Relaxed crystal structures

CaSn3 (Pm-3m), relaxed in PBE:
{"group": "Pm-3m", "cell": {"a": 4.776}, "sites": [["Ca", "1a", 0, 0, 0], ["Sn", "3c", 0, 0.5, 0.5]]}

La (Fm-3m), relaxed in PBE:
{"group": "Fm-3m", "cell": {"a": 5.283}, "sites": [["La", "4a", 0, 0, 0]]}

La3Al (Pm-3m), relaxed in PBE:
{"group": "Pm-3m", "cell": {"a": 4.983}, "sites": [["Al", "1a", 0, 0, 0], ["La", "3c", 0, 0.5, 0.5]]}

Y3Pb (Pm-3m), relaxed in PBE:
{"group": "Pm-3m", "cell": {"a": 4.894}, "sites": [["Pb", "1a", 0, 0, 0], ["Y", "3c", 0, 0.5, 0.5]]}
